Relaxed structures from a DFT study of the gas-phase abstraction Ru(EtCp)(dmpd) + CH3 → Ru(cyclo[C(CH2CH2)CHCHCHCH])(dmpd) + CH4; dmpd: 2,4-dimethylpentadienyl

They can include metastable forms and fragments. Learned potentials proposed many of the starting structures.

A free molecule (14 C, 19 H and 1 Ru atoms, doublet), relaxed in ωB97X-D3(BJ):
34
pbc="F F F"
Ru -0.457 -0.558 0.778
C -1.531 0.711 -0.513
H -0.952 1.143 -1.341
H -2.368 0.117 -0.916
C -2 1.75 0.53
H -3.093 1.857 0.602
H -1.574 2.751 0.364
C -1.409 1.112 1.779
C -1.937 -0.078 2.381
H -2.97 -0.419 2.309
C -0.856 -0.775 2.995
H -0.935 -1.721 3.531
C 0.335 0.004 2.839
H 1.317 -0.232 3.247
C -0.01 1.168 2.089
H 0.671 1.958 1.779
C 0.254 -2.525 0.328
H -0.456 -3.351 0.209
H 1.076 -2.719 1.025
C 0.469 -1.653 -0.782
C -0.314 -1.852 -2.058
H -1.253 -2.385 -1.845
H -0.548 -0.904 -2.555
H 0.27 -2.473 -2.759
C 1.291 -0.519 -0.495
H 2.084 -0.675 0.249
C 1.638 0.568 -1.458
C 1.842 0.359 -2.766
H 1.742 -0.63 -3.22
H 2.141 1.18 -3.425
C 1.845 1.935 -0.852
H 0.888 2.345 -0.493
H 2.279 2.638 -1.577
H 2.519 1.874 0.02

The reactants' complex (15 C, 23 H and 1 Ru atoms, doublet), relaxed in ωB97X-D3(BJ):
39
pbc="F F F"
Ru -0.132 0.2 0.28
C 1.957 1.874 -1.883
H 2.511 2.557 -2.534
H 0.972 2.194 -1.529
C 2.459 0.683 -1.534
C 3.821 0.218 -1.991
H 4.327 0.974 -2.61
H 3.734 -0.714 -2.575
H 4.465 -0.009 -1.124
C 1.715 -0.288 -0.673
H 2.335 -0.742 0.112
C 0.665 -1.116 -1.19
C -0.016 -1.876 -0.193
H 0.559 -2.341 0.615
H -0.914 -2.426 -0.492
C 0.258 -1.116 -2.64
H 0.921 -1.811 -3.184
H 0.361 -0.124 -3.097
H -0.773 -1.467 -2.771
C -3.117 -1.278 2.021
H -2.546 -1.969 2.662
H -4.187 -1.483 2.184
H -2.869 -1.508 0.974
C -2.786 0.179 2.336
H -3.069 0.412 3.378
H -3.393 0.844 1.701
C -1.335 0.534 2.148
C -0.827 1.775 1.623
H -1.438 2.599 1.256
C 0.599 1.739 1.687
H 1.283 2.528 1.377
C 0.973 0.488 2.282
H 1.992 0.15 2.471
C -0.206 -0.235 2.568
H -0.249 -1.237 2.992
C -1.782 0.394 -0.972
H -2.182 -0.544 -1.387
H -2.61 0.912 -0.462
H -1.475 1.031 -1.824
